Relaxed structures from a DFT study of O at the Σ3 (112)[1-10] symmetric tilt grain boundary in fcc Ir

They can include metastable forms and reference structures, such as a clean host or a free molecule. Learned potentials proposed many of the starting structures, and made any amorphous part.

A periodic cell (127 Ir and 1 O atoms), relaxed in r2SCAN with the first 16 atoms held:
128
Lattice="5.4376 6.6597 0 -5.4376 6.6597 0 0 0 25.5687" pbc="T T T"
Ir -0.68 1.606 0.54
Ir -3.399 8.266 0.54
Ir -0.68 8.266 0.54
Ir 2.039 8.266 0.54
Ir -4.758 6.097 1.374
Ir -2.039 6.097 1.374
Ir 0.68 6.098 1.374
Ir 3.399 6.097 1.374
Ir -2.039 2.767 24.195
Ir 0.68 2.768 24.195
Ir -2.039 9.427 24.195
Ir 0.68 9.427 24.195
Ir -3.399 4.936 25.029
Ir -0.68 4.936 25.029
Ir 2.039 4.936 25.029
Ir -0.68 11.596 25.029
Ir -0.68 3.861 2.012
Ir 2.039 3.862 2.011
Ir -0.682 10.522 2.011
Ir 2.038 10.521 2.013
Ir 0.68 1.664 2.843
Ir -2.038 8.326 2.842
Ir 0.682 8.323 2.843
Ir 3.4 8.326 2.843
Ir -3.4 6.097 3.696
Ir -0.683 6.098 3.697
Ir 2.04 6.101 3.694
Ir 4.752 6.101 3.695
Ir -2.041 3.881 4.394
Ir 0.678 3.885 4.395
Ir -2.042 10.541 4.393
Ir 0.676 10.545 4.394
Ir -0.677 1.672 5.229
Ir -3.4 8.332 5.212
Ir -0.685 8.332 5.212
Ir 2.03 8.332 5.229
Ir -4.766 6.117 6.027
Ir -2.043 6.122 6.032
Ir 0.68 6.117 6.028
Ir 3.395 6.114 6.034
Ir -0.682 3.888 6.745
Ir 2.034 10.547 6.745
Ir 2.038 3.883 6.753
Ir -0.686 10.542 6.752
Ir 0.673 1.67 7.565
Ir -2.044 8.337 7.568
Ir 0.676 8.33 7.566
Ir 3.394 8.346 7.564
Ir -3.407 6.132 8.37
Ir -0.682 6.132 8.37
Ir 2.036 6.124 8.384
Ir 4.75 6.124 8.385
Ir -2.044 3.925 9.088
Ir 0.68 3.906 9.085
Ir -2.045 10.55 9.118
Ir 0.669 10.565 9.084
Ir -0.691 1.684 9.932
Ir 2.035 8.344 9.932
Ir -3.418 8.341 9.955
Ir -0.673 8.342 9.955
Ir -2.045 6.164 10.646
Ir -4.76 6.147 10.777
Ir 0.671 6.146 10.777
Ir 3.394 6.134 10.773
Ir -0.688 3.913 11.406
Ir 2.038 3.871 11.414
Ir -0.691 10.531 11.413
Ir 2.035 10.573 11.406
Ir 0.628 1.76 12.228
Ir 0.72 8.42 12.228
Ir 3.392 8.394 12.249
O -2.045 6.94 12.592
Ir 0.683 5.031 13.328
Ir 3.391 5.006 13.32
Ir 0.662 11.691 13.328
Ir -2.047 4.959 13.405
Ir -3.429 7.264 14.098
Ir -0.663 7.262 14.099
Ir 2.033 7.201 14.153
Ir 4.75 7.201 14.153
Ir -2.045 2.783 14.801
Ir 0.682 2.776 14.777
Ir 0.665 9.436 14.777
Ir -2.045 9.457 14.877
Ir 2.03 4.987 15.63
Ir -0.685 11.646 15.63
Ir -3.414 4.965 15.664
Ir -0.679 4.966 15.664
Ir -4.744 7.21 16.448
Ir 0.655 7.211 16.448
Ir -2.044 7.224 16.467
Ir 3.393 7.193 16.488
Ir -0.685 2.762 17.181
Ir 2.031 2.772 17.192
Ir -0.682 9.431 17.192
Ir 2.035 9.423 17.181
Ir -2.044 4.983 18.008
Ir 0.678 4.989 18.007
Ir 3.394 4.983 18.012
Ir 0.672 11.649 18.008
Ir -3.403 7.197 18.809
Ir -0.684 7.197 18.81
Ir 2.037 7.203 18.819
Ir 4.751 7.202 18.819
Ir -2.042 2.771 19.537
Ir 0.676 2.773 19.533
Ir -2.043 9.436 19.537
Ir 0.677 9.434 19.532
Ir -3.403 4.988 20.353
Ir -0.683 4.988 20.353
Ir 2.036 4.989 20.359
Ir -0.684 11.648 20.359
Ir -4.756 7.203 21.164
Ir -2.041 7.2 21.173
Ir 0.673 7.203 21.164
Ir 3.396 7.201 21.175
Ir -0.682 2.757 21.875
Ir 2.037 2.757 21.871
Ir -0.682 9.417 21.87
Ir 2.037 9.417 21.874
Ir -2.04 4.989 22.726
Ir 0.679 4.991 22.728
Ir 3.398 4.989 22.731
Ir 0.68 11.65 22.728
Ir -3.401 7.189 23.556
Ir -0.68 7.189 23.556
Ir 2.038 7.189 23.553
Ir 4.756 7.19 23.553

A slab (128 Ir and 1 O atoms), relaxed in r2SCAN with the first 16 atoms held:
129
Lattice="5.4376 6.6597 0 -5.4376 6.6597 0 0 0 37.24" pbc="T T F"
Ir -2.042 2.775 17.245
Ir 0.677 2.776 17.245
Ir -2.042 9.435 17.245
Ir 0.677 9.435 17.245
Ir -3.402 4.942 18.081
Ir -0.683 4.942 18.081
Ir 2.036 4.942 18.081
Ir -0.683 11.602 18.081
Ir -0.683 1.612 19.157
Ir -3.402 8.273 19.157
Ir -0.683 8.272 19.157
Ir 2.036 8.272 19.157
Ir -4.761 6.105 19.993
Ir -2.042 6.105 19.993
Ir 0.677 6.106 19.993
Ir 3.396 6.105 19.993
O 2.032 4.76 5.165
Ir 0.602 5.057 6.382
Ir 3.463 5.054 6.384
Ir -2.042 5.099 6.498
Ir 0.669 11.758 6.499
Ir -3.404 7.221 7.208
Ir -0.675 7.212 7.209
Ir 4.741 7.21 7.208
Ir 2.033 7.269 7.231
Ir -2.04 2.76 7.841
Ir 0.668 9.419 7.842
Ir 0.668 2.771 7.869
Ir -2.04 9.431 7.869
Ir -3.405 4.982 8.712
Ir -0.668 4.985 8.693
Ir 2.033 4.979 8.731
Ir -0.704 11.645 8.695
Ir -4.766 7.244 9.519
Ir -2.043 7.243 9.52
Ir 0.676 7.237 9.524
Ir 3.389 7.237 9.523
Ir -0.693 2.795 10.241
Ir 2.033 2.783 10.235
Ir -0.677 9.454 10.242
Ir 2.034 9.451 10.236
Ir 0.669 4.994 11.033
Ir 3.4 4.993 11.033
Ir -2.055 4.995 11.061
Ir 0.686 11.655 11.061
Ir -3.403 7.217 11.847
Ir -0.685 7.209 11.852
Ir 2.034 7.207 11.855
Ir 4.753 7.21 11.852
Ir -2.043 2.783 12.588
Ir 0.674 2.788 12.587
Ir -2.041 9.448 12.586
Ir 0.676 9.443 12.588
Ir -3.404 5.006 13.409
Ir -0.679 5.006 13.402
Ir 2.034 5.005 13.41
Ir -0.691 11.666 13.402
Ir -4.762 7.216 14.216
Ir -2.043 7.216 14.216
Ir 0.676 7.214 14.216
Ir 3.395 7.215 14.216
Ir -0.684 2.772 14.919
Ir 2.035 2.771 14.918
Ir -0.683 9.432 14.919
Ir 2.035 9.43 14.921
Ir -2.046 5.004 15.779
Ir 0.675 5.002 15.781
Ir 3.398 5.002 15.781
Ir 0.681 11.664 15.779
Ir -3.402 7.197 16.608
Ir -0.682 7.197 16.609
Ir 2.036 7.197 16.605
Ir 4.754 7.196 16.609
Ir -0.683 3.867 20.628
Ir 2.036 3.867 20.628
Ir -0.683 10.527 20.628
Ir 2.036 10.527 20.628
Ir 0.677 1.674 21.456
Ir -2.042 8.333 21.456
Ir 0.677 8.334 21.455
Ir 3.396 8.333 21.455
Ir -3.402 6.102 22.32
Ir -0.683 6.102 22.32
Ir 2.035 6.103 22.32
Ir 4.754 6.102 22.32
Ir -2.042 3.886 23.021
Ir 0.676 3.886 23.021
Ir -2.042 10.546 23.021
Ir 0.676 10.546 23.021
Ir -0.685 1.678 23.828
Ir -3.404 8.338 23.828
Ir -0.685 8.338 23.828
Ir 2.034 8.338 23.828
Ir -4.762 6.119 24.652
Ir -2.043 6.119 24.652
Ir 0.676 6.119 24.653
Ir 3.395 6.119 24.653
Ir -0.684 3.883 25.383
Ir 2.034 3.883 25.383
Ir -0.684 10.542 25.383
Ir 2.034 10.542 25.383
Ir 0.675 1.664 26.195
Ir -2.044 8.323 26.195
Ir 0.675 8.323 26.195
Ir 3.394 8.323 26.195
Ir -3.404 6.118 27.005
Ir -0.685 6.118 27.005
Ir 2.034 6.118 27.005
Ir 4.752 6.118 27.005
Ir -2.045 3.914 27.709
Ir 0.674 3.914 27.709
Ir -2.045 10.574 27.709
Ir 0.673 10.574 27.709
Ir -0.686 1.656 28.521
Ir -3.405 8.316 28.521
Ir -0.686 8.316 28.521
Ir 2.033 8.316 28.521
Ir -4.763 6.1 29.401
Ir -2.045 6.1 29.401
Ir 0.674 6.1 29.401
Ir 3.393 6.1 29.401
Ir -0.685 3.901 30.026
Ir 2.034 3.901 30.026
Ir -0.685 10.56 30.026
Ir 2.033 10.56 30.026
Ir 0.674 1.77 30.742
Ir -2.045 8.43 30.742
Ir 0.674 8.43 30.742
Ir 3.393 8.43 30.742

A slab (128 Ir and 1 O atoms), relaxed in r2SCAN with the first 16 atoms held:
129
Lattice="5.4376 6.6597 0 -5.4376 6.6597 0 0 0 37.24" pbc="T T F"
Ir -2.042 2.775 17.245
Ir 0.677 2.776 17.245
Ir -2.042 9.435 17.245
Ir 0.677 9.435 17.245
Ir -3.402 4.942 18.081
Ir -0.683 4.942 18.081
Ir 2.036 4.942 18.081
Ir -0.683 11.602 18.081
Ir -0.683 1.612 19.157
Ir -3.402 8.273 19.157
Ir -0.683 8.272 19.157
Ir 2.036 8.272 19.157
Ir -4.761 6.105 19.993
Ir -2.042 6.105 19.993
Ir 0.677 6.106 19.993
Ir 3.396 6.105 19.993
Ir -2.045 5.099 6.496
Ir 0.674 5.099 6.495
Ir 3.393 5.099 6.495
Ir 0.674 11.759 6.496
Ir -3.404 7.23 7.212
Ir -0.686 7.23 7.212
Ir 2.033 7.23 7.212
Ir 4.752 7.23 7.212
Ir -2.045 2.769 7.837
Ir 0.674 2.769 7.837
Ir -2.045 9.429 7.837
Ir 0.674 9.429 7.837
Ir -3.405 4.985 8.717
Ir -0.686 4.986 8.716
Ir 2.032 4.986 8.717
Ir -0.687 11.645 8.717
Ir -4.764 7.243 9.529
Ir -2.045 7.243 9.529
Ir 0.673 7.243 9.529
Ir 3.392 7.243 9.529
Ir -0.685 2.788 10.233
Ir 2.033 2.788 10.233
Ir -0.686 9.447 10.233
Ir 2.033 9.448 10.233
Ir -2.044 4.993 11.042
Ir 0.675 4.993 11.042
Ir 3.394 4.993 11.042
Ir 0.675 11.653 11.042
Ir -3.403 7.212 11.855
Ir -0.684 7.212 11.855
Ir 2.034 7.212 11.854
Ir 4.753 7.212 11.855
Ir -2.043 2.789 12.585
Ir 0.676 2.789 12.585
Ir -2.043 9.448 12.585
Ir 0.676 9.448 12.586
Ir -3.404 5.007 13.41
Ir -0.685 5.007 13.41
Ir 2.034 5.008 13.41
Ir -0.685 11.667 13.41
Ir -4.761 7.216 14.217
Ir -2.042 7.216 14.217
Ir 0.676 7.216 14.217
Ir 3.395 7.216 14.217
Ir -0.683 2.772 14.918
Ir 2.035 2.772 14.918
Ir -0.684 9.432 14.918
Ir 2.035 9.432 14.918
Ir -2.042 5.003 15.782
Ir 0.677 5.004 15.782
Ir 3.396 5.003 15.782
Ir 0.677 11.663 15.782
Ir -3.402 7.197 16.61
Ir -0.683 7.197 16.61
Ir 2.036 7.197 16.61
Ir 4.755 7.197 16.61
Ir -0.682 3.868 20.628
Ir 2.036 3.867 20.63
Ir -0.684 10.527 20.628
Ir 2.036 10.527 20.634
Ir 0.676 1.673 21.456
Ir -2.041 8.333 21.456
Ir 0.679 8.334 21.457
Ir 3.394 8.334 21.457
Ir -3.403 6.102 22.319
Ir -0.684 6.101 22.321
Ir 2.035 6.099 22.32
Ir 4.754 6.102 22.321
Ir -2.041 3.886 23.024
Ir 0.677 3.885 23.023
Ir -2.043 10.544 23.023
Ir 0.675 10.546 23.024
Ir -0.682 1.677 23.83
Ir -3.404 8.337 23.829
Ir -0.688 8.336 23.83
Ir 2.034 8.337 23.823
Ir -4.762 6.119 24.652
Ir -2.043 6.118 24.652
Ir 0.675 6.114 24.654
Ir 3.395 6.114 24.653
Ir -0.683 3.883 25.386
Ir 2.035 3.88 25.389
Ir -0.686 10.543 25.385
Ir 2.034 10.544 25.393
Ir 0.668 1.667 26.196
Ir -2.037 8.327 26.196
Ir 0.682 8.321 26.183
Ir 3.386 8.322 26.182
Ir -3.404 6.109 26.996
Ir -0.684 6.119 27.003
Ir 2.034 6.121 27
Ir 4.75 6.119 27.003
Ir -2.041 3.91 27.705
Ir 0.684 3.914 27.736
Ir -2.056 10.574 27.735
Ir 0.669 10.57 27.706
Ir -0.671 1.657 28.53
Ir -3.405 8.294 28.482
Ir -0.701 8.316 28.529
Ir 2.032 8.317 28.518
Ir -4.762 6.115 29.405
Ir -2.046 6.116 29.404
Ir 0.676 6.092 29.395
Ir 3.388 6.092 29.394
Ir -0.726 3.914 30.015
Ir 2.033 10.548 30.031
Ir -0.644 10.574 30.015
Ir 2.034 3.933 30.093
Ir 0.67 8.418 30.738
Ir 3.395 8.417 30.738
Ir 0.627 1.733 30.793
Ir -2.002 8.394 30.79
O 2.029 2.699 31.835

A slab (128 Ir and 1 O atoms), relaxed in r2SCAN with the first 16 atoms held:
129
Lattice="5.4376 6.6597 0 -5.4376 6.6597 0 0 0 37.24" pbc="T T F"
Ir -2.042 2.775 17.245
Ir 0.677 2.776 17.245
Ir -2.042 9.435 17.245
Ir 0.677 9.435 17.245
Ir -3.402 4.942 18.081
Ir -0.683 4.942 18.081
Ir 2.036 4.942 18.081
Ir -0.683 11.602 18.081
Ir -0.683 1.612 19.157
Ir -3.402 8.273 19.157
Ir -0.683 8.272 19.157
Ir 2.036 8.272 19.157
Ir -4.761 6.105 19.993
Ir -2.042 6.105 19.993
Ir 0.677 6.106 19.993
Ir 3.396 6.105 19.993
Ir -2.044 5.098 6.495
Ir 0.674 5.098 6.495
Ir 3.393 5.098 6.495
Ir 0.674 11.758 6.496
Ir -3.404 7.228 7.211
Ir -0.685 7.228 7.211
Ir 2.034 7.228 7.211
Ir 4.752 7.228 7.211
Ir -2.045 2.768 7.837
Ir 0.674 2.768 7.837
Ir -2.045 9.428 7.836
Ir 0.674 9.428 7.836
Ir -3.405 4.984 8.716
Ir -0.686 4.984 8.716
Ir 2.032 4.984 8.716
Ir -0.686 11.644 8.716
Ir -4.764 7.242 9.528
Ir -2.045 7.242 9.529
Ir 0.674 7.242 9.528
Ir 3.392 7.242 9.529
Ir -0.685 2.786 10.232
Ir 2.034 2.786 10.232
Ir -0.685 9.446 10.232
Ir 2.033 9.446 10.232
Ir -2.044 4.992 11.042
Ir 0.675 4.992 11.042
Ir 3.394 4.992 11.042
Ir 0.675 11.651 11.042
Ir -3.403 7.211 11.854
Ir -0.684 7.211 11.854
Ir 2.034 7.211 11.854
Ir 4.753 7.211 11.854
Ir -2.043 2.788 12.585
Ir 0.676 2.787 12.585
Ir -2.043 9.447 12.585
Ir 0.676 9.447 12.585
Ir -3.404 5.006 13.409
Ir -0.685 5.006 13.409
Ir 2.034 5.006 13.409
Ir -0.685 11.666 13.409
Ir -4.761 7.215 14.216
Ir -2.042 7.215 14.216
Ir 0.676 7.215 14.216
Ir 3.395 7.215 14.217
Ir -0.684 2.771 14.918
Ir 2.035 2.771 14.918
Ir -0.683 9.431 14.917
Ir 2.035 9.431 14.917
Ir -2.042 5.003 15.782
Ir 0.677 5.004 15.782
Ir 3.396 5.003 15.782
Ir 0.677 11.663 15.781
Ir -3.402 7.197 16.609
Ir -0.683 7.196 16.61
Ir 2.036 7.196 16.609
Ir 4.755 7.197 16.609
Ir -0.682 3.868 20.629
Ir 2.035 3.867 20.63
Ir -0.684 10.527 20.635
Ir 2.037 10.527 20.636
Ir 0.677 1.674 21.457
Ir -2.044 8.333 21.456
Ir 0.677 8.333 21.453
Ir 3.398 8.333 21.456
Ir -3.403 6.102 22.319
Ir -0.683 6.1 22.321
Ir 2.034 6.1 22.321
Ir 4.754 6.101 22.319
Ir -2.038 3.885 23.026
Ir 0.676 3.884 23.024
Ir -2.047 10.545 23.026
Ir 0.676 10.544 23.022
Ir -0.685 1.677 23.832
Ir -3.404 8.337 23.832
Ir -0.689 8.332 23.822
Ir 2.037 8.332 23.822
Ir -4.762 6.119 24.653
Ir -2.046 6.116 24.656
Ir 0.676 6.12 24.655
Ir 3.396 6.116 24.656
Ir -0.687 3.886 25.396
Ir 2.036 3.885 25.395
Ir -0.678 10.544 25.37
Ir 2.026 10.543 25.37
Ir 0.674 1.663 26.192
Ir -2.043 8.328 26.193
Ir 0.674 8.324 26.188
Ir 3.392 8.328 26.194
Ir -3.406 6.109 27.013
Ir -0.686 6.117 27.004
Ir 2.033 6.117 27.004
Ir 4.753 6.11 27.013
Ir -2.031 3.911 27.737
Ir 0.674 3.91 27.719
Ir -2.061 10.572 27.736
Ir 0.673 10.56 27.694
Ir -0.689 1.648 28.509
Ir -3.405 8.308 28.508
Ir -0.692 8.326 28.51
Ir 2.037 8.325 28.51
Ir -4.764 6.117 29.437
Ir -2.041 6.094 29.402
Ir 0.673 6.139 29.362
Ir 3.389 6.094 29.403
Ir -0.69 10.568 30.022
Ir 2.038 10.568 30.022
Ir -0.702 3.923 30.098
Ir 2.049 3.923 30.098
Ir 0.674 1.728 30.725
Ir -1.981 8.379 30.744
Ir 0.674 8.436 30.74
Ir 3.328 8.381 30.745
O 0.673 3.597 31.587

A slab (128 Ir and 1 O atoms), relaxed in r2SCAN with the first 16 atoms held:
129
Lattice="5.4376 6.6597 0 -5.4376 6.6597 0 0 0 37.24" pbc="T T F"
Ir -2.042 2.775 17.245
Ir 0.677 2.776 17.245
Ir -2.042 9.435 17.245
Ir 0.677 9.435 17.245
Ir -3.402 4.942 18.081
Ir -0.683 4.942 18.081
Ir 2.036 4.942 18.081
Ir -0.683 11.602 18.081
Ir -0.683 1.612 19.157
Ir -3.402 8.273 19.157
Ir -0.683 8.272 19.157
Ir 2.036 8.272 19.157
Ir -4.761 6.105 19.993
Ir -2.042 6.105 19.993
Ir 0.677 6.106 19.993
Ir 3.396 6.105 19.993
O 0.663 3.33 5.827
Ir -2.093 5.078 6.492
Ir 0.674 5.102 6.474
Ir 3.439 5.076 6.493
Ir 0.674 11.75 6.497
Ir -3.362 7.2 7.204
Ir -0.676 7.212 7.196
Ir 2.024 7.213 7.197
Ir 4.71 7.201 7.204
Ir 0.675 2.702 7.718
Ir -2.051 2.771 7.873
Ir -2.039 9.431 7.872
Ir 0.673 9.408 7.856
Ir -3.409 4.976 8.724
Ir -0.694 4.999 8.727
Ir 2.042 5 8.728
Ir -0.683 11.636 8.723
Ir -2.042 7.245 9.523
Ir 0.673 7.234 9.529
Ir 3.388 7.246 9.522
Ir -4.764 7.265 9.501
Ir -0.678 2.789 10.214
Ir 2.026 2.789 10.214
Ir -0.682 9.447 10.252
Ir 2.03 9.447 10.251
Ir -2.043 4.99 11.044
Ir 0.674 4.989 11.046
Ir 3.392 4.99 11.044
Ir 0.675 11.657 11.039
Ir -3.405 7.213 11.847
Ir 4.755 7.212 11.847
Ir -0.686 7.21 11.854
Ir 2.036 7.21 11.854
Ir -2.044 2.786 12.59
Ir 0.676 2.784 12.582
Ir -2.042 9.446 12.591
Ir 0.676 9.446 12.59
Ir -3.404 5.008 13.409
Ir -0.685 5.002 13.409
Ir 2.033 5.003 13.409
Ir -0.686 11.668 13.41
Ir -4.761 7.215 14.213
Ir -2.044 7.215 14.212
Ir 0.676 7.215 14.217
Ir 3.396 7.215 14.213
Ir -0.683 2.77 14.919
Ir 2.034 2.77 14.919
Ir -0.685 9.433 14.917
Ir 2.037 9.433 14.917
Ir -2.041 5.005 15.783
Ir 0.677 5.003 15.781
Ir 3.396 5.005 15.783
Ir 0.677 11.663 15.783
Ir -3.403 7.198 16.609
Ir -0.683 7.197 16.608
Ir 2.035 7.197 16.607
Ir 4.756 7.197 16.609
Ir -0.683 3.867 20.628
Ir 2.036 3.867 20.628
Ir -0.683 10.527 20.628
Ir 2.036 10.527 20.628
Ir 0.677 1.673 21.456
Ir -2.042 8.334 21.456
Ir 0.677 8.333 21.456
Ir 3.396 8.333 21.456
Ir -3.402 6.102 22.32
Ir -0.683 6.102 22.32
Ir 2.035 6.102 22.32
Ir 4.754 6.102 22.32
Ir -2.043 3.886 23.021
Ir 0.676 3.886 23.021
Ir -2.042 10.546 23.021
Ir 0.676 10.545 23.021
Ir -0.685 1.677 23.828
Ir -3.404 8.337 23.828
Ir -0.685 8.337 23.828
Ir 2.034 8.337 23.828
Ir -4.762 6.118 24.653
Ir -2.043 6.118 24.653
Ir 0.676 6.118 24.653
Ir 3.395 6.118 24.653
Ir -0.684 3.882 25.384
Ir 2.034 3.882 25.384
Ir -0.684 10.542 25.384
Ir 2.034 10.542 25.384
Ir 0.675 1.663 26.196
Ir -2.044 8.323 26.196
Ir 0.675 8.322 26.196
Ir 3.394 8.323 26.196
Ir -3.404 6.117 27.006
Ir -0.685 6.117 27.005
Ir 2.034 6.117 27.006
Ir 4.752 6.117 27.006
Ir -2.045 3.913 27.709
Ir 0.674 3.913 27.709
Ir -2.045 10.573 27.709
Ir 0.673 10.573 27.709
Ir -0.686 1.655 28.522
Ir -3.405 8.315 28.522
Ir -0.686 8.315 28.522
Ir 2.032 8.315 28.522
Ir -4.763 6.099 29.401
Ir -2.045 6.099 29.401
Ir 0.674 6.099 29.401
Ir 3.393 6.099 29.401
Ir -0.685 3.9 30.027
Ir 2.034 3.9 30.026
Ir -0.685 10.559 30.027
Ir 2.033 10.559 30.027
Ir 0.674 1.77 30.742
Ir -2.045 8.429 30.742
Ir 0.674 8.429 30.742
Ir 3.393 8.429 30.742
